Relaxed point defects in In2Se3 (R-3m)

Each is one defect in a periodic cell, named by the atoms that it adds and removes. Nearby atoms may have rearranged, and its site needn't be the most stable one. Unless it was free, the lattice is the bulk crystal's, which may come from another functional.

One Se vacancy (In20Se29, charge +2), relaxed in r2SCAN+rVV10:
49
Lattice="-9.896 3.4281 0 -3.9584 -4.5708 -9.366 -5.9376 -5.7134 9.366" pbc="T T T"
In -11.795 -2.363 -7.537
In -7.803 -2.258 -7.352
Se -13.782 -3.486 -6.186
Se -5.924 -3.511 -6.06
Se -9.843 -3.415 -6.145
Se -11.987 -0.157 -6.064
Se -7.825 -4.651 -3.294
Se -5.907 -1.292 -3.275
Se -11.844 -4.58 -3.201
Se -15.716 -4.491 -3.224
Se -9.96 -1.201 -3.244
In -9.847 -5.752 -1.967
In -17.69 -5.733 -1.985
In -7.926 -2.38 -1.941
In -9.888 1.091 -1.921
In -13.831 -5.735 -1.839
In -11.676 -2.407 -1.667
In -6.155 -5.812 -1.632
In -3.977 -2.027 -1.603
Se -13.855 -3.095 -0.24
Se -12 0.078 -0.153
Se -5.949 -3.376 -0.149
Se -8.098 0.196 -0.066
Se -10.233 -10.08 -0.015
Se -8.139 -6.657 0.009
Se -16.05 -6.519 0.039
Se -9.808 -3.294 -0.005
Se -4.285 0.153 -0.008
Se -12.119 -6.625 0.107
In -13.77 -1.185 1.751
In -9.759 -1.19 1.842
In -7.892 -4.656 1.919
In -1.849 -1.164 1.867
In -5.8 -1.127 1.911
In -9.92 -8.097 1.952
In -11.832 -4.67 1.98
In -15.921 -4.749 2.077
Se -5.854 -5.795 3.108
Se -3.846 -2.358 3.119
Se -11.798 -2.32 3.112
Se -7.778 -2.33 3.154
Se -9.855 -5.794 3.268
Se -13.851 -5.708 3.349
Se -7.962 -6.99 6.112
Se -5.846 -3.478 6.099
Se -13.826 -3.445 6.114
Se -9.863 -3.449 6.187
In -7.837 -4.657 7.321
In -11.898 -4.706 7.359

One Se vacancy (In20Se29, charge +3, atomic moments summing to 0.7 μB), relaxed in r2SCAN+rVV10:
49
Lattice="-9.896 3.4281 0 -3.9584 -4.5708 -9.366 -5.9376 -5.7134 9.366" pbc="T T T"
In -11.759 -2.374 -7.533
In -7.788 -2.25 -7.345
Se -13.772 -3.466 -6.198
Se -5.903 -3.504 -6.06
Se -9.813 -3.426 -6.13
Se -11.97 -0.159 -6.037
Se -7.814 -4.659 -3.302
Se -5.914 -1.306 -3.288
Se -11.854 -4.582 -3.204
Se -15.729 -4.519 -3.206
Se -9.976 -1.212 -3.249
In -9.849 -5.758 -1.993
In -17.719 -5.743 -1.962
In -7.93 -2.387 -1.949
In -9.886 1.098 -1.933
In -13.829 -5.745 -1.839
In -11.699 -2.413 -1.666
In -6.156 -5.826 -1.632
In -3.999 -2.035 -1.601
Se -13.871 -3.091 -0.233
Se -12.009 0.074 -0.169
Se -5.962 -3.373 -0.134
Se -8.105 0.201 -0.079
Se -10.245 -10.061 -0.037
Se -8.165 -6.65 0.003
Se -9.798 -3.277 -0.019
Se -4.297 0.154 -0.005
Se -12.142 -6.607 0.128
Se -16.069 -6.517 0.075
In -13.764 -1.185 1.748
In -9.749 -1.171 1.827
In -7.887 -4.636 1.914
In -5.787 -1.148 1.897
In -1.84 -1.146 1.852
In -9.896 -8.094 1.956
In -11.834 -4.682 2.022
In -15.901 -4.746 2.109
Se -5.851 -5.78 3.11
Se -3.82 -2.351 3.119
Se -11.78 -2.311 3.099
Se -7.775 -2.31 3.157
Se -9.827 -5.79 3.281
Se -13.848 -5.715 3.395
Se -7.978 -7.01 6.102
Se -5.847 -3.482 6.074
Se -13.832 -3.443 6.105
Se -9.879 -3.457 6.184
In -11.913 -4.722 7.346
In -7.839 -4.656 7.283

One In vacancy (In19Se30, charge -3), loosely relaxed in r2SCAN+rVV10:
49
Lattice="-9.896 3.4281 0 -3.9584 -4.5708 -9.366 -5.9376 -5.7134 9.366" pbc="T T T"
In -11.851 -2.28 -7.594
In -7.903 -2.271 -7.551
Se -13.83 -3.363 -6.171
Se -9.876 -3.363 -6.164
Se -11.859 0.011 -6.223
Se -5.93 -3.389 -6.149
Se -7.918 -4.653 -3.276
Se -15.914 -4.576 -3.257
Se -11.846 -4.554 -3.226
Se -9.821 -1.224 -3.189
Se -5.889 -1.11 -3.211
Se -13.803 -1.163 -3.138
In -9.888 -5.721 -1.85
In -13.881 -5.627 -1.922
In -7.818 -2.388 -1.905
In -9.952 1.072 -1.878
In -17.855 -5.715 -1.822
In -5.935 -5.735 -1.835
In -11.817 -2.306 -1.759
In -3.961 -2.289 -1.819
Se -13.904 -3.622 -0.09
Se -6.079 -3.419 -0.118
Se -11.648 0.032 -0.067
Se -9.854 -10.225 0.015
Se -15.85 -6.891 -0.001
Se -11.841 -6.925 -0.015
Se -7.924 -6.862 -0.044
Se -9.977 -3.48 0.008
Se -3.857 0.018 0.001
Se -7.751 0.01 0.054
In -9.906 -8.001 1.787
In -11.88 -4.416 1.935
In -5.949 -1.12 1.943
In -7.803 -4.572 1.962
In -15.786 -4.433 1.955
In -2.095 -1.163 2.014
In -10.107 -1.146 1.996
Se -4.043 -2.484 2.968
Se -9.891 -5.706 3.132
Se -13.828 -5.727 3.188
Se -5.834 -5.628 3.18
Se -12.107 -2.189 3.165
Se -8.006 -2.237 3.188
Se -7.947 -6.854 6.161
Se -13.905 -3.459 6.218
Se -9.949 -3.397 6.202
Se -5.974 -3.438 6.155
In -7.947 -4.556 7.533
In -11.907 -4.569 7.591

One In vacancy (In19Se30, charge -2, atomic moments summing to 0.6 μB), relaxed in r2SCAN+rVV10:
49
Lattice="-9.896 3.4281 0 -3.9584 -4.5708 -9.366 -5.9376 -5.7134 9.366" pbc="T T T"
In -11.838 -2.251 -7.589
In -7.908 -2.206 -7.528
Se -5.984 -3.517 -6.244
Se -9.876 -3.392 -6.182
Se -13.861 -3.305 -6.165
Se -11.788 0.071 -6.228
Se -5.913 -1.107 -3.291
Se -15.9 -4.561 -3.219
Se -11.905 -4.573 -3.211
Se -7.926 -4.625 -3.245
Se -9.847 -1.216 -3.134
Se -13.82 -1.12 -3.082
In -3.924 -2.179 -1.961
In -17.883 -5.708 -1.925
In -13.907 -5.676 -1.854
In -7.8 -2.34 -1.896
In -9.909 -5.673 -1.825
In -5.96 -5.718 -1.783
In -11.843 -2.338 -1.774
In -9.922 1.113 -1.838
Se -13.894 -3.611 -0.05
Se -6.146 -3.416 -0.079
Se -3.782 -0.211 -0.068
Se -15.691 -7.002 -0.01
Se -11.821 -7.028 -0.002
Se -19.533 -6.791 -0.049
Se -7.861 -6.823 0.007
Se -10.078 -3.535 0.025
Se -11.593 0.047 0.004
Se -7.704 0.011 0.016
In -9.912 -8.061 1.795
In -7.855 -4.546 1.846
In -15.731 -4.339 1.924
In -6.039 -1.135 1.897
In -11.834 -4.408 2.011
In -2.218 -1.36 1.959
In -10.154 -1.106 2.046
Se -9.848 -5.761 3.148
Se -4.217 -2.509 3.13
Se -13.825 -5.682 3.217
Se -5.795 -5.47 3.2
Se -12.138 -2.187 3.234
Se -8.083 -2.244 3.17
Se -7.83 -6.809 6.096
Se -13.893 -3.471 6.169
Se -9.938 -3.421 6.182
Se -5.999 -3.371 6.166
In -11.912 -4.567 7.542
In -7.954 -4.546 7.523

One interstitial Se atom (In20Se31, charge -2), relaxed in r2SCAN+rVV10:
51
Lattice="-9.896 3.4281 0 -3.9584 -4.5708 -9.366 -5.9376 -5.7134 9.366" pbc="T T T"
In -11.757 -2.293 -7.541
In -7.849 -2.287 -7.246
In -5.975 -5.613 -7.127
Se -9.886 -3.503 -6.168
Se -13.788 -3.416 -6.196
Se -11.788 -0.049 -6.114
Se -6.026 -3.448 -5.525
Se -11.984 -4.361 -3.378
Se -6.046 -1.098 -3.323
Se -15.809 -4.572 -3.186
Se -9.919 -1.129 -3.224
Se -7.958 -4.589 -3.12
Se -13.934 -1.176 -3.106
In -10.075 -5.628 -2.12
In -4.025 -2.245 -2.015
In -9.708 1.159 -1.952
In -17.748 -5.767 -1.879
In -13.785 -5.677 -1.895
In -11.874 -2.192 -1.756
In -7.92 -2.248 -1.82
In -6.025 -5.785 -1.697
Se -11.756 -6.217 -0.21
Se -4.452 -0.413 -0.155
Se -9.306 3.114 -0.148
Se -15.508 -6.97 0.035
Se -7.838 -7.026 0.016
Se -6.169 -3.576 0.044
Se -13.909 -3.304 0.003
Se -9.925 -3.229 -0.007
Se -7.981 -0.123 -0.039
Se -11.999 0.055 0.018
Se -11.835 -9.137 0.627
In -15.849 -4.553 1.745
In -9.953 -1.089 1.717
In -11.861 -4.463 1.809
In -6.022 -1.236 1.829
In -13.838 -1.125 1.78
In -7.875 -4.607 1.865
In -10.015 -8.119 2.365
Se -9.902 -5.659 3.193
Se -5.888 -5.729 3.211
Se -13.837 -5.627 3.169
Se -8.002 -2.276 3.186
Se -4.04 -2.324 3.247
Se -11.858 -2.236 3.19
Se -13.686 -3.435 6.007
Se -7.853 -6.904 6.146
Se -9.875 -3.418 6.136
Se -5.882 -3.441 6.118
In -7.885 -4.578 7.28
In -11.849 -4.59 7.521

One interstitial In atom (In21Se30, charge +3), loosely relaxed in r2SCAN+rVV10:
51
Lattice="-9.896 3.4281 0 -3.9584 -4.5708 -9.366 -5.9376 -5.7134 9.366" pbc="T T T"
In -11.845 -2.36 -7.575
In -7.983 -2.172 -7.519
Se -11.985 0.056 -6.363
Se -5.867 -3.345 -6.301
Se -13.791 -3.388 -6.139
Se -9.875 -3.372 -6.138
In -3.957 -2.289 -4.69
Se -15.831 -4.556 -3.295
Se -11.868 -4.518 -3.267
Se -7.88 -4.544 -3.304
Se -9.831 -1.202 -3.217
Se -5.822 -1.204 -3.016
Se -13.806 -1.053 -3.041
In -17.802 -5.737 -1.982
In -13.851 -5.689 -2.007
In -9.876 -5.682 -1.997
In -5.989 -5.731 -1.928
In -9.826 1.028 -1.86
In -7.918 -2.384 -1.804
In -11.757 -2.321 -1.812
In -3.91 -2.292 -1.388
Se -12 -6.8 -0.072
Se -7.894 -6.812 -0.089
Se -0.078 -0.06 -0.107
Se -15.935 -6.821 -0.003
Se -9.871 -3.475 0.027
Se -13.87 -3.386 -0.043
Se -7.814 -0.043 -0.007
Se -5.953 -3.486 0.073
Se -11.741 -0.061 0.054
Se -3.891 0.062 0.093
In -9.936 -7.995 1.377
In -15.825 -4.479 1.79
In -11.983 -4.537 1.794
In -1.906 -1.183 1.85
In -7.859 -4.552 1.919
In -13.867 -1.176 1.982
In -9.892 -1.165 1.997
In -5.93 -1.116 1.969
Se -9.938 -5.804 3.028
Se -13.909 -5.653 3.203
Se -3.904 -2.268 3.206
Se -5.966 -5.745 3.288
Se -11.875 -2.34 3.253
Se -7.906 -2.296 3.279
Se -13.867 -3.485 6.13
Se -9.956 -3.466 6.127
Se -5.978 -3.45 6.148
Se -7.984 -6.943 6.283
In -7.983 -4.534 7.495
In -11.897 -4.503 7.564

One interstitial In atom (In21Se30, charge +1), relaxed in r2SCAN+rVV10:
51
Lattice="-9.896 3.4281 0 -3.9584 -4.5708 -9.366 -5.9376 -5.7134 9.366" pbc="T T T"
In -11.871 -2.361 -7.404
In -8.175 -2.048 -7.24
Se -5.914 -3.446 -6.765
Se -9.914 -3.467 -5.99
Se -11.68 -0.11 -6.029
Se -13.752 -3.507 -5.949
Se -11.893 -4.622 -3.253
Se -5.989 -1.296 -3.284
Se -7.931 -4.615 -3.094
Se -13.821 -1.105 -3.147
Se -9.905 -1.146 -3.088
Se -15.835 -4.557 -3.019
In -17.848 -5.785 -1.901
In -11.879 -2.399 -1.884
In -3.952 -2.223 -1.853
In -13.812 -5.789 -1.836
In -9.945 -5.76 -1.838
In -5.876 -5.639 -1.778
In -7.928 -2.308 -1.766
In -9.868 1.152 -1.756
In -11.859 -9.138 -0.163
Se -19.331 -6.993 0.011
Se -11.877 -6.4 0.023
Se -6.063 -3.496 0.023
Se -9.99 -3.286 0.039
Se -13.892 -3.208 0.031
Se -4.399 -0.14 -0.043
Se -8.103 -6.886 0.13
Se -15.597 -6.82 0.085
Se -7.995 -0.047 0.067
Se -11.907 0.296 0.091
In -15.774 -4.577 1.815
In -7.897 -4.564 1.83
In -9.872 -1.143 1.831
In -13.928 -1.152 1.863
In -5.977 -1.126 1.923
In -11.832 -4.471 1.974
In -9.534 -7.866 2.194
In -1.963 -1.514 2.202
Se -5.975 -5.757 3.212
Se -7.919 -2.301 3.21
Se -11.894 -2.159 3.21
Se -9.868 -5.6 3.349
Se -4.076 -2.341 3.324
Se -13.813 -5.55 3.37
Se -7.872 -7.092 6.006
Se -5.766 -3.351 5.981
Se -10.092 -3.342 5.954
Se -13.821 -3.497 6.16
In -7.93 -4.601 6.463
In -11.863 -4.712 7.383

One interstitial In atom (In21Se30, charge +2, atomic moments summing to 0.7 μB), loosely relaxed in r2SCAN+rVV10:
51
Lattice="-9.896 3.4281 0 -3.9584 -4.5708 -9.366 -5.9376 -5.7134 9.366" pbc="T T T"
In -11.869 -2.37 -7.408
In -8.181 -2.038 -7.194
Se -5.911 -3.441 -6.731
Se -9.907 -3.486 -5.982
Se -11.69 -0.13 -6.02
Se -13.743 -3.509 -5.944
Se -11.895 -4.627 -3.252
Se -5.985 -1.31 -3.305
Se -7.915 -4.639 -3.103
Se -9.889 -1.156 -3.07
Se -13.82 -1.124 -3.148
Se -15.84 -4.552 -3.022
In -17.841 -5.783 -1.906
In -11.881 -2.404 -1.881
In -3.961 -2.253 -1.863
In -13.825 -5.765 -1.827
In -9.939 -5.743 -1.84
In -5.873 -5.648 -1.769
In -7.908 -2.339 -1.798
In -9.869 1.148 -1.771
In -11.856 -9.128 -0.131
Se -4.315 -0.113 -0.113
Se -11.878 -6.467 -0.02
Se -6.056 -3.449 0.021
Se -8.119 -6.884 0.141
Se -15.626 -6.813 0.121
Se -10.017 -3.304 0.051
Se -13.889 -3.217 0.052
Se -7.945 0.009 0.091
Se -11.894 0.286 0.092
In -15.779 -4.585 1.836
In -7.898 -4.555 1.822
In -13.914 -1.156 1.892
In -9.872 -1.146 1.851
In -5.963 -1.124 1.908
In -11.83 -4.45 1.978
In -9.534 -7.847 2.239
In -1.956 -1.519 2.216
Se -5.986 -5.752 3.205
Se -7.912 -2.298 3.208
Se -11.889 -2.156 3.244
Se -4.082 -2.335 3.325
Se -9.869 -5.574 3.359
Se -13.797 -5.532 3.378
Se -7.884 -7.103 6.003
Se -5.779 -3.351 5.997
Se -10.11 -3.327 5.983
Se -13.827 -3.489 6.15
In -7.949 -4.605 6.303
In -11.888 -4.737 7.359
Se -15.457 -2.402 9.313

Se in place of one In atom (In19Se31, charge +1), loosely relaxed in r2SCAN+rVV10:
50
Lattice="-9.896 3.4281 0 -3.9584 -4.5708 -9.366 -5.9376 -5.7134 9.366" pbc="T T T"
In -11.842 -2.238 -7.453
In -7.933 -2.176 -7.393
Se -9.873 -3.527 -6.183
Se -6.015 -3.527 -6.205
Se -13.873 -3.347 -6.148
Se -11.814 0.072 -6.123
Se -6.002 -1.072 -3.334
Se -11.986 -4.557 -3.211
Se -7.971 -4.59 -3.189
Se -9.901 -1.2 -3.202
Se -15.879 -4.577 -3.14
Se -13.898 -1.104 -3.101
In -3.944 -2.119 -2.152
In -17.922 -5.667 -1.878
In -10.007 -5.643 -1.86
In -7.863 -2.278 -1.885
In -9.911 1.094 -1.882
In -13.906 -5.722 -1.802
In -6.017 -5.715 -1.815
In -11.89 -2.297 -1.843
Se -3.856 -0.33 -0.119
Se -11.791 -7.032 0.004
Se -19.568 -6.831 0.04
Se -13.806 -3.563 0.031
Se -10.016 -3.528 0.016
Se -6.132 -3.44 0.007
Se -11.618 -0.017 -0.006
Se -7.815 -0.046 -0.039
Se -15.643 -7.026 0.071
Se -7.758 -6.888 0.054
In -6.01 -1.195 1.743
In -15.804 -4.53 1.815
In -11.885 -4.512 1.842
In -7.951 -4.524 1.75
In -2.003 -1.218 1.755
In -9.896 -1.018 1.825
In -9.926 -8.076 1.876
Se -13.892 -1.143 2.065
Se -9.876 -5.714 3.145
Se -4.005 -2.419 3.227
Se -8.019 -2.269 3.176
Se -13.84 -5.611 3.261
Se -5.828 -5.59 3.278
Se -11.996 -2.155 3.28
Se -7.791 -6.752 6.063
Se -13.891 -3.404 6.202
Se -9.959 -3.413 6.151
Se -5.992 -3.343 6.167
In -11.917 -4.549 7.501
In -7.961 -4.517 7.487

In in place of one Se atom (In21Se29, charge +1), loosely relaxed in r2SCAN+rVV10:
50
Lattice="-9.896 3.4281 0 -3.9584 -4.5708 -9.366 -5.9376 -5.7134 9.366" pbc="T T T"
In -4.432 -4.53 -9.181
In -7.944 -2.199 -7.716
In -12.056 -2.219 -7.643
Se -5.749 -3.57 -6.791
Se -9.906 -3.286 -6.346
Se -13.579 -3.637 -5.874
Se -11.773 -0.152 -5.906
Se -11.822 -4.713 -3.252
Se -9.892 -1.319 -3.266
Se -5.958 -1.322 -3.327
Se -7.903 -4.646 -3.167
Se -15.731 -4.461 -3.214
Se -13.706 -1.037 -3.16
In -9.964 0.933 -2.04
In -13.851 -5.784 -1.881
In -9.886 -5.829 -1.859
In -5.789 -5.584 -1.91
In -17.693 -5.532 -1.896
In -11.858 -2.485 -1.922
In -3.854 -2.132 -1.901
In -7.903 -2.353 -1.823
Se -8.078 -0.08 -0.074
Se -4.338 0.02 -0.124
Se -12.068 -6.641 -0.033
Se -15.847 -6.487 0.023
Se -6.024 -3.564 -0.018
Se -9.951 -3.352 -0.028
Se -13.776 -3.163 -0.024
Se -8.316 -7.012 0.085
Se -11.741 0.658 0.105
In -11.912 -4.526 1.765
In -7.848 -4.537 1.793
In -9.811 -1.193 1.828
In -5.972 -1.01 1.752
In -13.94 -1.205 1.854
In -15.745 -4.769 2.099
In -9.533 -7.761 2.393
In -1.914 -1.628 2.643
Se -11.871 -2.218 3.136
Se -5.974 -5.838 3.169
Se -7.798 -2.288 3.154
Se -13.68 -5.794 3.297
Se -9.876 -5.432 3.289
Se -4.204 -2.378 3.288
Se -7.861 -6.863 5.986
Se -9.893 -3.474 6.14
Se -5.859 -3.464 6.053
Se -13.879 -3.379 6.363
In -11.877 -4.754 7.328
In -7.836 -4.589 7.369

In in place of one Se atom (In21Se29, charge +3), relaxed in r2SCAN+rVV10:
50
Lattice="-9.896 3.4281 0 -3.9584 -4.5708 -9.366 -5.9376 -5.7134 9.366" pbc="T T T"
In -11.854 -2.22 -7.57
In -7.971 -2.157 -7.59
Se -11.97 0.052 -6.189
Se -13.828 -3.257 -6.112
Se -9.87 -3.257 -6.116
Se -5.919 -3.336 -6.128
In -13.887 -0.944 -4.22
Se -11.884 -4.406 -3.362
Se -15.736 -4.411 -3.29
Se -7.782 -4.523 -3.233
Se -9.926 -1.126 -3.157
Se -5.892 -1.208 -3.113
In -9.894 -5.618 -2.136
In -17.647 -5.694 -2.005
In -13.778 -5.647 -1.995
In -9.832 1.18 -1.898
In -7.915 -2.283 -1.795
In -3.897 -2.109 -1.674
In -6.154 -5.833 -1.582
In -11.667 -2.417 -1.634
Se -12.298 -0.27 -0.156
Se -13.885 -3.677 -0.108
Se -7.872 -7.242 0.014
Se -15.944 -7.091 -0.047
Se -11.936 -7.148 -0.007
Se -9.986 -3.814 -0.049
Se -6.131 -3.658 0.044
Se -10.088 3.153 -0.025
Se -8.195 -0.231 0.109
Se -4.159 -0.098 0.08
In -9.964 -7.845 1.834
In -15.821 -4.487 1.844
In -11.863 -4.473 1.893
In -13.872 -0.995 1.935
In -1.98 -1.005 1.855
In -7.842 -4.483 2.049
In -5.907 -0.967 1.99
In -9.747 -1.071 2.099
Se -13.855 -5.64 3.177
Se -9.879 -5.631 3.234
Se -11.816 -2.173 3.164
Se -3.889 -2.168 3.225
Se -5.849 -5.7 3.256
Se -7.781 -2.216 3.356
Se -7.933 -6.877 6.146
Se -13.781 -3.444 6.122
Se -9.801 -3.388 6.124
Se -5.848 -3.412 6.131
In -11.747 -4.521 7.439
In -7.803 -4.556 7.464

In in place of one Se atom (In21Se29, charge +5), loosely relaxed in r2SCAN+rVV10:
50
Lattice="-9.896 3.4281 0 -3.9584 -4.5708 -9.366 -5.9376 -5.7134 9.366" pbc="T T T"
In -7.631 -2.115 -7.218
Se -13.547 -3.226 -6.763
In -11.319 -1.92 -6.511
Se -5.667 -3.61 -6.359
Se -9.463 -3.515 -5.996
Se -11.835 0.387 -5.758
Se -6.093 -1.38 -3.579
Se -9.933 -1.442 -3.408
Se -11.933 -4.69 -3.211
Se -7.899 -4.687 -3.209
Se -15.837 -4.507 -3.086
Se -13.722 -1.088 -3.111
In -10.527 0.95 -3.007
In -4.061 -2.11 -2.107
In -9.908 -5.739 -1.908
In -5.842 -5.602 -1.87
In -7.945 -2.403 -1.944
In -13.908 -5.693 -1.764
In -11.86 -2.455 -1.848
In -17.768 -5.375 -1.606
Se -7.192 -0.404 -0.195
Se -3.771 -0.194 -0.224
Se -11.291 0.282 -0.245
Se -9.999 -3.318 -0.071
Se -12.293 -6.891 0.03
In -8.868 1.526 0.034
Se -8.352 -6.81 0.136
Se -5.993 -3.724 0.059
Se -13.879 -3.42 0.078
Se -16.366 -6.707 0.335
In -2.154 -1.232 1.594
In -9.982 -1.303 1.785
In -11.985 -4.391 1.857
In -14.025 -1.191 1.896
In -15.782 -4.531 1.952
In -7.827 -4.508 2.023
In -5.926 -1.139 2.035
In -9.81 -7.747 2.106
Se -10.007 -5.436 3.216
Se -3.904 -2.315 3.168
Se -7.975 -2.173 3.248
Se -11.958 -2.096 3.224
Se -5.936 -5.727 3.361
Se -13.83 -5.557 3.394
Se -8.264 -6.454 5.807
Se -10.196 -3.304 6.099
Se -6.013 -3.548 6.336
Se -14.286 -3.393 6.909
In -12.026 -4.826 7.015
In -8.213 -4.386 7.47

In in place of one Se atom (In21Se29, charge -1), relaxed in r2SCAN+rVV10:
50
Lattice="-9.896 3.4281 0 -3.9584 -4.5708 -9.366 -5.9376 -5.7134 9.366" pbc="T T T"
In -7.886 -2.249 -7.508
In -11.814 -2.395 -7.433
Se -5.874 -3.41 -6.238
Se -11.923 -0.012 -6.234
Se -13.857 -3.468 -6.116
Se -9.831 -3.456 -6.143
Se -5.95 -1.165 -3.255
Se -15.855 -4.561 -3.164
Se -11.909 -4.594 -3.178
Se -7.917 -4.585 -3.224
Se -9.909 -1.232 -3.24
Se -13.846 -1.128 -3.216
In -9.887 -5.713 -1.869
In -5.925 -5.671 -1.85
In -7.89 -2.316 -1.863
In -3.972 -2.263 -1.865
In -17.806 -5.658 -1.801
In -13.881 -5.706 -1.802
In -11.899 -2.309 -1.838
In -9.893 0.956 -1.84
Se -5.906 -3.43 -0.051
Se -4.068 -0.011 -0.053
In -9.899 -10.281 0
Se -15.716 -6.848 0.047
Se -11.861 -6.766 0.009
Se -7.899 -6.726 0.023
Se -9.89 -3.42 -0.006
Se -11.891 -0.126 -0.031
Se -7.933 -0.084 -0.006
Se -13.89 -3.43 0.052
In -9.888 -7.809 1.836
In -7.888 -4.549 1.835
In -13.856 -1.188 1.844
In -1.977 -1.202 1.805
In -5.9 -1.147 1.802
In -15.814 -4.599 1.869
In -11.89 -4.539 1.856
In -9.894 -1.151 1.858
Se -13.83 -5.692 3.25
Se -5.937 -5.73 3.208
Se -9.878 -5.626 3.241
Se -11.867 -2.273 3.22
Se -7.869 -2.264 3.173
Se -3.931 -2.3 3.162
Se -9.955 -3.398 6.141
Se -5.924 -3.396 6.111
Se -7.864 -6.853 6.227
Se -13.906 -3.444 6.234
In -7.97 -4.469 7.421
In -11.897 -4.609 7.502

In in place of one Se atom (In21Se29, charge -3), relaxed in r2SCAN+rVV10:
50
Lattice="-9.896 3.4281 0 -3.9584 -4.5708 -9.366 -5.9376 -5.7134 9.366" pbc="T T T"
In -7.943 -2.267 -7.514
In -12.001 -2.245 -7.38
Se -9.945 -3.41 -6.179
Se -5.999 -3.361 -6.078
Se -13.931 -3.505 -6.005
Se -11.794 0.044 -6.014
Se -15.803 -4.596 -3.171
Se -11.875 -4.564 -3.175
Se -7.938 -4.557 -3.175
Se -5.962 -1.173 -3.206
Se -13.89 -1.143 -3.179
Se -9.913 -1.145 -3.173
In -9.898 -5.756 -1.855
In -17.813 -5.743 -1.923
In -9.923 1.188 -1.92
In -13.821 -5.748 -1.785
In -5.962 -5.717 -1.818
In -11.9 -2.278 -1.817
In -7.927 -2.271 -1.801
In -3.95 -2.256 -1.844
In -9.894 -10.282 -0.001
Se -15.69 -6.826 0.019
Se -7.832 -6.755 0.007
Se -11.842 -6.75 -0.021
Se -13.857 -3.422 0.012
Se -9.893 -3.421 -0.001
Se -5.929 -3.432 -0.016
Se -11.956 -0.095 -0.013
Se -7.944 -0.101 0.016
Se -4.096 -0.029 -0.021
In -15.833 -4.604 1.842
In -11.857 -4.584 1.795
In -7.884 -4.58 1.814
In -13.822 -1.145 1.812
In -9.885 -1.111 1.847
In -5.963 -1.107 1.782
In -9.863 -8.045 1.919
In -1.968 -1.115 1.923
Se -13.82 -5.687 3.2
Se -9.872 -5.71 3.168
Se -5.895 -5.716 3.175
Se -11.846 -2.3 3.174
Se -7.908 -2.295 3.173
Se -3.982 -2.265 3.164
Se -7.99 -6.905 6.008
Se -5.851 -3.359 5.997
Se -13.785 -3.497 6.079
Se -9.84 -3.447 6.179
In -7.783 -4.615 7.374
In -11.842 -4.594 7.511

In in place of one Se atom (In21Se29, charge +2, atomic moments summing to 0.6 μB), loosely relaxed in r2SCAN+rVV10:
50
Lattice="-9.896 3.4281 0 -3.9584 -4.5708 -9.366 -5.9376 -5.7134 9.366" pbc="T T T"
In -4.514 -4.492 -9.201
In -7.919 -2.193 -7.687
In -11.851 -2.314 -7.559
Se -5.757 -3.556 -6.727
Se -9.78 -3.355 -6.238
Se -13.56 -3.591 -5.898
Se -11.782 -0.171 -5.931
Se -11.819 -4.705 -3.259
Se -5.967 -1.322 -3.306
Se -7.882 -4.668 -3.212
Se -15.755 -4.475 -3.181
Se -9.887 -1.282 -3.236
Se -13.711 -1.04 -3.168
In -9.962 0.963 -1.993
In -13.854 -5.775 -1.904
In -9.863 -5.806 -1.882
In -17.72 -5.559 -1.868
In -5.787 -5.584 -1.908
In -11.862 -2.473 -1.927
In -7.908 -2.396 -1.862
In -3.879 -2.159 -1.875
Se -12.112 -6.702 -0.08
Se -4.3 0.067 -0.145
Se -6.028 -3.547 -0.025
Se -9.914 -3.348 -0.042
Se -13.761 -3.182 -0.029
Se -8.071 0.039 0.003
Se -8.326 -7.014 0.061
Se -15.928 -6.551 0.076
Se -11.775 0.625 0.107
In -11.901 -4.525 1.757
In -7.849 -4.527 1.809
In -9.791 -1.19 1.845
In -5.919 -1.031 1.757
In -13.927 -1.223 1.855
In -15.742 -4.77 2.1
In -9.538 -7.773 2.353
In -1.917 -1.616 2.62
Se -11.852 -2.221 3.129
Se -5.977 -5.843 3.165
Se -7.78 -2.277 3.158
Se -13.668 -5.772 3.293
Se -9.879 -5.452 3.272
Se -4.186 -2.408 3.297
Se -7.881 -6.86 6.022
Se -10.001 -3.423 6.05
Se -5.872 -3.474 6.058
Se -13.901 -3.374 6.346
In -7.954 -4.509 7.221
In -11.904 -4.748 7.324

In in place of one Se atom (In21Se29, charge -2, atomic moments summing to 0.6 μB), relaxed in r2SCAN+rVV10:
50
Lattice="-9.896 3.4281 0 -3.9584 -4.5708 -9.366 -5.9376 -5.7134 9.366" pbc="T T T"
In -7.929 -2.26 -7.513
In -11.947 -2.298 -7.418
Se -9.919 -3.422 -6.181
Se -5.939 -3.388 -6.172
Se -11.853 0.035 -6.106
Se -13.908 -3.495 -6.049
Se -15.82 -4.583 -3.174
Se -11.892 -4.583 -3.179
Se -7.923 -4.572 -3.195
Se -9.916 -1.201 -3.22
Se -5.957 -1.17 -3.228
Se -13.873 -1.14 -3.199
In -17.808 -5.691 -1.865
In -9.895 -5.73 -1.858
In -3.964 -2.267 -1.853
In -9.917 1.052 -1.893
In -13.844 -5.733 -1.792
In -5.944 -5.704 -1.834
In -11.903 -2.299 -1.832
In -7.911 -2.294 -1.831
Se -15.693 -6.833 0.024
Se -11.828 -6.749 0.009
Se -7.86 -6.748 0.023
Se -13.873 -3.424 0.027
Se -9.894 -3.423 -0.001
Se -5.914 -3.43 -0.03
Se -11.926 -0.106 -0.027
Se -7.956 -0.103 -0.014
Se -4.093 -0.021 -0.027
In -11.873 -4.565 1.827
In -7.881 -4.559 1.83
In -13.839 -1.154 1.828
In -5.939 -1.125 1.787
In -9.867 -7.909 1.89
In -15.82 -4.592 1.851
In -1.975 -1.168 1.864
In -9.888 -1.132 1.854
Se -13.827 -5.689 3.225
Se -9.869 -5.656 3.217
Se -5.91 -5.718 3.194
Se -11.862 -2.287 3.192
Se -7.889 -2.275 3.176
Se -3.965 -2.275 3.17
Se -5.875 -3.366 6.043
Se -7.933 -6.898 6.099
Se -13.845 -3.47 6.17
Se -9.866 -3.435 6.176
In -7.839 -4.564 7.407
In -11.855 -4.599 7.509
In -5.937 -5.711 9.364
